Relaxed point defects in ScAl3N4 (Amm2)

Each is one defect in a periodic cell, named by the atoms that it adds and removes. Nearby atoms may have rearranged, and its site needn't be the most stable one. Unless it was free, the lattice is the bulk crystal's, which may come from another functional.

One Sc vacancy (Al54N72Sc17, charge -3), relaxed in r2SCAN:
143
Lattice="-6.3471 9.5798 -4.5052 -6.3471 -9.5798 -4.5052 -6.3471 6.3865 9.0105" pbc="T T T"
N -11.084 0.002 -7.672
Al -11.141 -1.542 -6.774
Al -11.14 1.547 -6.774
N -9.521 -4.879 -5.697
N -9.518 -1.522 -5.665
N -9.517 1.527 -5.664
N -9.523 4.88 -5.698
N -12.691 1.531 -5.645
Sc -9.53 -3.2 -4.507
Al -12.693 0.002 -4.522
Al -9.525 0.002 -4.528
Sc -15.854 3.202 -4.499
Sc -12.692 3.208 -4.495
Sc -9.527 3.203 -4.503
Sc -6.357 3.196 -4.512
Al -9.504 6.397 -4.526
N -7.929 -6.38 -3.369
N -4.758 -6.378 -3.372
N -11.104 0.002 -3.36
N -7.931 0.002 -3.369
N -4.765 0 -3.38
N -11.104 6.386 -3.373
N -7.936 6.381 -3.364
N -4.765 6.381 -3.365
N -7.938 -3.193 -3.252
N -4.773 -3.192 -3.258
N -4.772 3.192 -3.253
N -11.113 -3.197 -3.241
N -14.271 3.195 -3.234
N -11.106 3.196 -3.233
N -7.938 3.195 -3.245
N -7.949 9.58 -3.167
Al -7.928 -4.782 -2.261
Al -4.762 -4.779 -2.262
Al -7.929 -1.616 -2.251
Al -7.93 4.785 -2.256
Al -4.761 4.78 -2.26
Al -11.076 8.02 -2.257
Al -7.9 8.037 -2.265
Al -7.897 11.124 -2.267
Al -11.109 -1.615 -2.246
Al -4.742 -1.616 -2.243
Al -14.285 1.615 -2.24
Al -11.106 1.613 -2.241
Al -7.925 1.617 -2.248
Al -4.738 1.615 -2.241
Al -14.305 4.776 -2.232
Al -11.109 4.781 -2.242
N -9.515 -4.695 -1.195
N -6.346 -4.692 -1.189
N -12.698 -1.689 -1.19
N -9.516 -1.689 -1.194
N -6.344 -1.687 -1.191
N -3.169 -1.705 -1.203
N -12.693 1.681 -1.179
N -9.513 1.687 -1.186
N -6.34 1.687 -1.189
N -3.163 1.702 -1.202
N -15.881 4.685 -1.197
N -12.697 4.702 -1.187
N -9.518 4.699 -1.186
N -6.346 4.693 -1.187
N -12.683 8.085 -1.206
N -9.522 8.058 -1.159
N -9.517 11.105 -1.161
N -6.346 8.052 -1.14
Al -9.529 -3.195 -0.013
Al -6.343 -3.19 -0.015
Sc -12.691 -0.009 0.017
Sc -9.493 -0.005 -0.002
Sc -6.282 -0.001 -0.004
Sc -2.984 -0.002 -0.003
Al -15.889 3.203 -0.017
Al -12.704 3.196 -0.014
Al -9.519 3.193 -0.016
Al -6.335 3.19 -0.017
Al -3.151 3.183 -0.022
Sc -16.051 6.393 -0.005
Sc -12.751 6.4 -0.013
Sc -9.535 6.385 0.003
Sc -6.353 6.376 0.006
Al -12.693 9.583 -0.023
Al -9.517 9.583 -0.021
N -11.101 -3.194 1.111
N -7.931 -3.192 1.129
N -14.287 3.199 1.127
N -11.108 3.199 1.125
N -7.929 3.194 1.129
N -4.752 3.194 1.13
N -14.283 9.579 1.121
N -11.112 9.578 1.131
N -7.935 9.58 1.144
N -14.299 0.012 1.231
N -11.075 0.014 1.227
N -7.892 0.004 1.238
N -4.693 0.002 1.225
N -14.34 6.391 1.221
N -11.144 6.387 1.238
N -11.092 12.763 1.239
N -7.946 6.383 1.261
Al -4.721 1.564 2.249
Al -14.317 4.827 2.241
Al -11.126 4.813 2.247
Al -14.316 7.954 2.242
Al -11.125 7.965 2.245
Al -11.156 -1.588 2.285
Al -7.941 -1.572 2.259
Al -14.279 1.576 2.25
Al -11.11 1.571 2.251
Al -7.92 1.573 2.254
Al -7.938 4.806 2.261
Al -4.757 4.801 2.26
Al -7.939 7.965 2.257
Al -14.28 11.198 2.251
Al -11.118 11.202 2.257
Al -11.167 14.362 2.294
N -12.689 -1.459 3.257
N -9.52 -1.484 3.295
N -12.692 1.523 3.311
N -9.514 1.513 3.304
N -6.331 1.508 3.305
N -12.71 4.886 3.305
N -9.535 4.881 3.303
N -6.35 4.875 3.314
N -12.71 7.891 3.306
N -9.536 7.887 3.303
N -12.7 11.252 3.319
N -9.527 11.261 3.318
N -12.701 14.235 3.266
Al -12.691 -0.084 4.46
Al -9.533 -0.006 4.481
Sc -12.705 3.192 4.493
Sc -9.533 3.194 4.498
Sc -6.342 3.19 4.515
Al -12.7 6.388 4.483
Al -9.518 6.385 4.489
Al -6.349 6.383 4.503
Sc -9.532 9.574 4.501
Al -12.698 12.857 4.465
N -7.945 6.385 5.613
N -7.953 3.179 5.732
Al -7.883 4.779 6.792
Al -7.878 7.99 6.793

One Al vacancy (Al53N72Sc18, charge -3), relaxed in r2SCAN:
143
Lattice="-6.3471 9.5798 -4.5052 -6.3471 -9.5798 -4.5052 -6.3471 6.3865 9.0105" pbc="T T T"
Sc -12.675 0.038 -8.962
N -11.108 -0.232 -7.883
Al -11.106 -1.606 -6.75
N -9.539 -4.89 -5.708
N -9.513 -1.541 -5.669
N -9.522 4.908 -5.712
N -12.987 1.488 -5.499
N -9.223 1.483 -5.503
Sc -9.549 3.157 -4.563
Sc -9.512 -3.214 -4.501
Al -12.716 0.003 -4.51
Al -9.489 -0.002 -4.511
Sc -15.834 3.168 -4.499
Sc -12.674 3.158 -4.548
Sc -6.395 3.174 -4.527
Al -9.516 6.384 -4.526
N -7.951 -6.384 -3.382
N -11.103 -0.026 -3.353
N -4.749 0.019 -3.362
N -4.766 6.326 -3.372
N -11.101 6.381 -3.367
N -7.934 6.392 -3.369
N -7.893 -0.042 -3.318
N -4.791 3.182 -3.272
N -11.096 -3.213 -3.236
N -7.927 -3.207 -3.247
N -4.763 -3.093 -3.243
N -14.267 3.209 -3.23
N -11.104 3.168 -3.238
N -7.952 3.207 -3.242
N -7.965 9.576 -3.235
Al -4.765 -4.736 -2.294
Al -14.28 1.616 -2.259
Al -11.107 1.601 -2.259
Al -7.939 1.614 -2.268
Al -4.764 1.623 -2.257
Al -11.105 4.748 -2.262
Al -7.94 4.773 -2.26
Al -4.776 4.754 -2.265
Al -11.107 8 -2.252
Al -7.919 -4.79 -2.247
Al -11.096 -1.626 -2.246
Al -7.913 -1.636 -2.234
Al -4.755 -1.573 -2.231
Al -17.45 4.783 -2.217
Al -14.28 4.776 -2.239
Al -7.921 8.01 -2.24
Al -7.962 11.149 -2.213
N -9.516 -4.717 -1.177
N -6.346 -4.68 -1.198
N -12.681 -1.706 -1.179
N -9.511 -1.708 -1.179
N -6.337 -1.687 -1.161
N -3.168 -1.668 -1.172
N -12.696 1.68 -1.182
N -9.517 1.679 -1.183
N -6.347 1.696 -1.193
N -3.178 1.693 -1.196
N -15.855 4.725 -1.185
N -12.684 4.705 -1.187
N -9.521 4.702 -1.188
N -6.353 4.701 -1.19
N -6.35 8.042 -1.159
N -12.695 8.078 -1.193
N -9.524 8.071 -1.184
N -9.609 11.077 -1.189
Al -9.514 -3.208 -0.003
Al -6.339 -3.206 -0.012
Sc -12.711 -0.006 -0.008
Sc -9.525 -0.01 -0.01
Sc -6.354 0.006 -0.014
Sc -3.169 0.012 0.007
Al -15.887 3.219 -0.021
Al -12.703 3.199 -0.024
Al -9.523 3.194 -0.027
Al -6.348 3.198 -0.029
Al -3.168 3.192 -0.018
Sc -12.686 6.387 -0.003
Sc -9.503 6.383 -0.008
Sc -6.335 6.374 0.012
Al -12.71 9.58 -0.014
Al -9.521 9.582 -0.012
Sc -15.883 6.43 0.054
N -11.104 -3.192 1.137
N -7.928 -3.187 1.137
N -14.297 3.206 1.111
N -11.11 3.206 1.112
N -7.927 3.204 1.112
N -4.77 3.191 1.124
N -14.276 9.586 1.122
N -11.111 9.577 1.133
N -14.316 -0.002 1.227
N -11.118 0.004 1.232
N -7.933 0.001 1.238
N -4.777 -0.005 1.244
N -11.082 6.376 1.245
N -7.966 9.538 1.187
N -14.235 6.377 1.265
N -7.927 6.37 1.264
N -11.095 12.782 1.258
Al -14.311 1.592 2.219
Al -11.122 1.589 2.235
Al -7.941 1.589 2.229
Al -14.296 11.19 2.249
Al -11.111 -1.563 2.267
Al -7.947 -1.57 2.262
Al -4.795 1.572 2.252
Al -14.286 4.811 2.265
Al -11.106 4.803 2.259
Al -7.934 4.795 2.263
Al -4.752 4.791 2.268
Al -7.928 7.947 2.272
Al -14.249 7.951 2.287
Al -11.073 7.954 2.252
Al -11.113 11.198 2.258
N -12.741 1.542 3.237
N -9.508 1.545 3.241
N -12.697 -1.474 3.3
N -9.528 -1.472 3.304
N -6.374 1.508 3.308
N -12.686 4.864 3.327
N -9.517 4.864 3.327
N -6.344 4.867 3.325
N -12.606 7.875 3.313
N -9.5 7.871 3.328
N -12.702 11.267 3.312
N -9.526 11.277 3.313
N -12.706 14.29 3.318
Al -12.666 0.046 4.477
Al -9.566 0.046 4.482
Sc -12.681 3.167 4.51
Sc -9.539 3.167 4.515
Sc -6.34 3.183 4.514
Al -12.688 6.382 4.496
Al -9.517 6.376 4.501
Al -6.339 6.377 4.502
Sc -9.552 9.58 4.481
Al -12.689 12.785 4.492
N -11.117 0.339 5.431
N -7.93 6.386 5.639
N -7.933 3.201 5.753
Al -7.929 4.774 6.774
Al -7.93 8.01 6.764
